Relaxed structures: F-43m ZnS(110) on F-43m BN(100)

2 cells of ZnS(110) on 6 of BN(100), with [1-10] along [001]; the film is strained by +0.9% and −4.9% in the plane and +1.0% along its normal. The learned potential PET-MAD placed the film on the substrate, for up to three pairs of terminations. DFT then relaxed up to 6 Å on each side of the interface, with the rest of the substrate held and the rest of the film rigid, and the same atoms of each slab alone.

The interface (48 B, 48 N, 20 S and 20 Zn atoms), relaxed in r2SCAN+rVV10:
136
Lattice="2.5531 2.5531 0 -7.6592 7.6592 0 0 0 46.08" pbc="T T F"
B 2.55 2.555 6.835
B -0.002 5.108 6.835
B -2.556 7.661 6.835
N -0.001 1.27 7.218
N -2.554 3.823 7.218
N -0.001 3.839 7.215
N -5.107 6.376 7.218
N -2.554 6.392 7.215
N -5.107 8.945 7.215
B -1.276 1.277 8.123
B 1.276 1.277 8.123
B -3.828 3.83 8.123
B -1.277 3.83 8.123
B -6.382 6.383 8.123
B -3.83 6.383 8.123
N -1.264 2.553 9.03
N 1.264 2.553 9.03
N -3.817 5.106 9.03
N -1.289 5.106 9.03
N -6.37 7.659 9.03
N -3.842 7.659 9.03
B 0 0 9.937
B -2.553 2.553 9.937
B 0.001 2.554 9.937
B -5.106 5.106 9.937
B -2.552 5.107 9.937
B -5.105 7.66 9.937
N 0 1.276 10.827
N -2.553 3.83 10.827
N 0 3.83 10.827
N -5.106 6.383 10.827
N -2.553 6.383 10.827
N -5.106 8.936 10.827
B -1.276 1.276 11.729
B 1.276 1.276 11.729
B -3.83 3.83 11.729
B -1.276 3.83 11.729
B -6.383 6.383 11.729
B -3.83 6.383 11.729
N -1.276 2.553 12.632
N 1.277 2.553 12.632
N -3.83 5.106 12.632
N -1.276 5.106 12.632
N -6.383 7.659 12.632
N -3.83 7.659 12.632
B 0 0 13.535
B -2.553 2.553 13.535
B 0 2.553 13.535
B -5.106 5.106 13.535
B -2.553 5.106 13.535
B -5.106 7.659 13.535
N 0 1.276 14.437
N -2.553 3.83 14.437
N 0 3.83 14.437
N -5.106 6.383 14.437
N -2.553 6.383 14.437
N -5.106 8.936 14.437
B -1.276 1.276 15.34
B 1.276 1.276 15.34
B -3.83 3.83 15.34
B -1.276 3.83 15.34
B -6.383 6.383 15.34
B -3.83 6.383 15.34
N -1.276 2.553 16.243
N 1.277 2.553 16.243
N -3.83 5.106 16.243
N -1.276 5.106 16.243
N -6.383 7.659 16.243
N -3.83 7.659 16.243
B -2.555 2.565 17.123
B 0.001 2.556 17.129
B -2.561 5.114 17.147
B -5.101 10.205 17.143
B -5.101 7.646 17.162
B -2.555 7.657 17.164
N 0.002 1.267 18.048
N -2.563 3.824 18.009
N 0.008 3.838 18.005
N -5.106 6.363 18.088
N -2.564 6.4 18.063
N -5.107 8.941 18.068
B -1.296 1.31 18.911
B -1.29 3.884 18.89
B -6.387 8.902 18.949
B -6.377 6.385 18.994
B -3.822 6.358 19.017
B -1.26 6.353 18.957
N -1.283 2.57 19.785
N -1.263 5.077 19.765
N -6.371 7.663 19.842
N 1.227 2.614 19.91
N -3.741 5.068 19.896
N -3.882 7.633 19.985
B -0.073 2.677 20.261
B -2.428 4.981 20.536
B -5.163 7.763 20.594
Zn -2.391 7.359 21.529
Zn -0.112 0.302 21.559
S -2.439 5.018 22.345
S -5.587 8.385 22.305
S -1.198 1.549 23.488
Zn -0.92 3.866 23.655
S -5.201 5.351 23.917
Zn -4.806 7.521 24.304
Zn -0.487 0.742 25.587
Zn -4.135 4.377 25.724
S -1.854 4.654 25.684
S -5.885 8.686 25.865
S -1.283 1.537 27.635
Zn -1.006 3.813 27.635
S -5.113 5.366 27.635
Zn -4.836 7.643 27.635
Zn -0.368 0.622 29.554
Zn -4.198 4.452 29.554
S -1.922 4.728 29.553
S -5.751 8.558 29.553
S -1.283 1.537 31.471
Zn -1.006 3.813 31.472
S -5.113 5.366 31.471
Zn -4.836 7.643 31.472
Zn -0.368 0.622 33.39
Zn -4.198 4.452 33.39
S -1.922 4.728 33.39
S -5.751 8.558 33.39
S -1.267 1.522 35.331
Zn -0.996 3.804 35.274
S -5.096 5.351 35.331
Zn -4.826 7.634 35.274
S -1.923 4.732 37.188
S -5.753 8.562 37.188
Zn -0.377 0.633 37.32
Zn -4.207 4.463 37.32
Zn -0.737 3.541 38.682
Zn -4.566 7.371 38.682
S -1.21 1.462 39.291
S -5.04 5.292 39.291

The strained slab of F-43m ZnS(110) alone (20 S and 20 Zn atoms), relaxed in r2SCAN+rVV10:
40
Lattice="2.5531 2.5531 0 -7.6592 7.6592 0 0 0 30.72" pbc="T T F"
S -1.846 4.659 6.57
S -5.675 8.489 6.57
Zn -0.103 0.363 7.178
Zn -3.933 4.193 7.177
Zn -1.018 3.832 8.55
Zn -4.848 7.662 8.55
S -1.287 1.548 8.682
S -5.116 5.377 8.682
S -1.906 4.719 10.542
S -5.736 8.549 10.542
Zn -0.36 0.62 10.596
Zn -4.189 4.45 10.596
S -1.288 1.547 12.484
Zn -1.011 3.824 12.484
S -5.117 5.377 12.484
Zn -4.84 7.653 12.484
Zn -0.372 0.632 14.403
Zn -4.202 4.462 14.403
S -1.926 4.738 14.402
S -5.755 8.568 14.402
S -1.288 1.547 16.32
Zn -1.011 3.824 16.321
S -5.117 5.377 16.32
Zn -4.84 7.653 16.321
Zn -0.372 0.632 18.239
Zn -4.202 4.462 18.239
S -1.926 4.738 18.239
S -5.755 8.568 18.239
Zn -1 3.814 20.123
Zn -4.83 7.644 20.123
S -1.271 1.532 20.18
S -5.101 5.362 20.18
S -1.928 4.742 22.037
S -5.757 8.572 22.037
Zn -0.381 0.644 22.169
Zn -4.211 4.473 22.169
Zn -0.741 3.551 23.531
Zn -4.571 7.381 23.531
S -1.214 1.472 24.14
S -5.044 5.302 24.14

The interface (48 B, 48 N, 20 S and 20 Zn atoms), relaxed in r2SCAN+rVV10:
136
Lattice="2.5531 2.5531 0 -7.6592 7.6592 0 0 0 46.08" pbc="T T F"
N -0.002 3.834 6.574
N -2.555 6.387 6.574
N -5.109 8.94 6.574
B -0.996 3.83 7.527
B 0.99 3.831 7.527
B -3.549 6.383 7.527
B -1.563 6.384 7.527
B -6.102 8.936 7.527
B -4.116 8.937 7.527
N -1.277 2.553 8.352
N 1.275 2.553 8.352
N -3.83 5.106 8.352
N -1.278 5.106 8.352
N -6.383 7.659 8.352
N -3.831 7.659 8.352
B 0 0.021 9.276
B 0 2.533 9.277
B -2.553 2.574 9.276
B -5.106 5.127 9.276
B -2.553 5.086 9.277
B -5.106 7.639 9.277
N -0.001 1.276 10.167
N -2.554 3.829 10.167
N -0.001 3.83 10.157
N -5.107 6.383 10.167
N -2.554 6.383 10.157
N -5.107 8.936 10.157
B -1.276 1.276 11.066
B 1.276 1.276 11.066
B -3.83 3.83 11.066
B -1.276 3.83 11.066
B -6.383 6.383 11.066
B -3.83 6.383 11.066
N -1.276 2.553 11.969
N 1.277 2.553 11.969
N -3.83 5.106 11.969
N -1.276 5.106 11.969
N -6.383 7.659 11.969
N -3.83 7.659 11.969
B 0 0 12.871
B -2.553 2.553 12.871
B 0 2.553 12.871
B -5.106 5.106 12.871
B -2.553 5.106 12.871
B -5.106 7.659 12.871
N 0 1.276 13.774
N -2.553 3.83 13.774
N 0 3.83 13.774
N -5.106 6.383 13.774
N -2.553 6.383 13.774
N -5.106 8.936 13.774
B -1.276 1.276 14.677
B 1.276 1.276 14.677
B -3.83 3.83 14.677
B -1.276 3.83 14.677
B -6.383 6.383 14.677
B -3.83 6.383 14.677
N -1.276 2.553 15.579
N 1.277 2.553 15.579
N -3.83 5.106 15.579
N -1.276 5.106 15.579
N -6.383 7.659 15.579
N -3.83 7.659 15.579
B 0 0 16.482
B -2.553 2.553 16.482
B 0 2.553 16.482
B -5.106 5.106 16.482
B -2.553 5.106 16.482
B -5.106 7.659 16.482
N 0.009 1.284 17.355
N -2.564 3.832 17.401
N 0.002 3.828 17.373
N -5.108 6.372 17.4
N -2.562 6.383 17.413
N -5.101 8.936 17.361
B -1.267 1.3 18.248
B 1.291 1.311 18.226
B -1.276 3.825 18.293
B -3.82 6.356 18.337
B -3.85 8.914 18.263
B -1.297 6.375 18.351
N -1.24 2.514 19.144
N -6.412 7.711 19.11
N 1.309 2.556 19.166
N -1.275 5.081 19.219
N -3.872 7.667 19.233
N -3.842 5.112 19.302
B 0.01 0.274 19.941
B -5.204 7.463 19.934
B -2.505 2.574 20.037
B 0.044 2.558 20.069
B -2.525 4.875 20.218
B -5.144 5.253 20.259
N 0.17 1.256 20.961
N -2.433 3.651 20.982
N -5.425 6.554 20.963
S -2.443 6.457 21.659
Zn -0.584 3.714 21.845
S -0.724 1.318 22.439
Zn -4.422 7.153 22.45
Zn -3.562 4.031 23.811
S -1.324 4.369 24.021
Zn -7.274 8.042 24.144
S -5.016 8.29 24.221
Zn -0.412 3.491 25.94
S -4.409 4.979 25.867
S -0.679 1.208 26.009
Zn -4.108 7.232 26.063
Zn 0.272 0.275 27.884
Zn -3.558 4.105 27.884
S -1.282 4.381 27.883
S -5.111 8.211 27.883
S -0.643 1.19 29.802
Zn -0.366 3.466 29.802
S -4.473 5.019 29.802
Zn -4.196 7.296 29.802
Zn 0.272 0.275 31.721
Zn -3.558 4.105 31.721
S -1.282 4.381 31.72
S -5.111 8.211 31.72
S -0.643 1.19 33.638
Zn -0.366 3.466 33.639
S -4.473 5.019 33.638
Zn -4.196 7.296 33.639
Zn -3.547 4.095 35.522
Zn -7.377 7.925 35.522
S -1.265 4.366 35.58
S -5.095 8.196 35.58
S -0.645 1.194 37.436
S -4.475 5.024 37.436
Zn -0.375 3.478 37.569
Zn -4.205 7.307 37.569
Zn -3.288 3.833 38.931
Zn -7.118 7.662 38.931
S -1.208 4.306 39.54
S -5.038 8.136 39.54
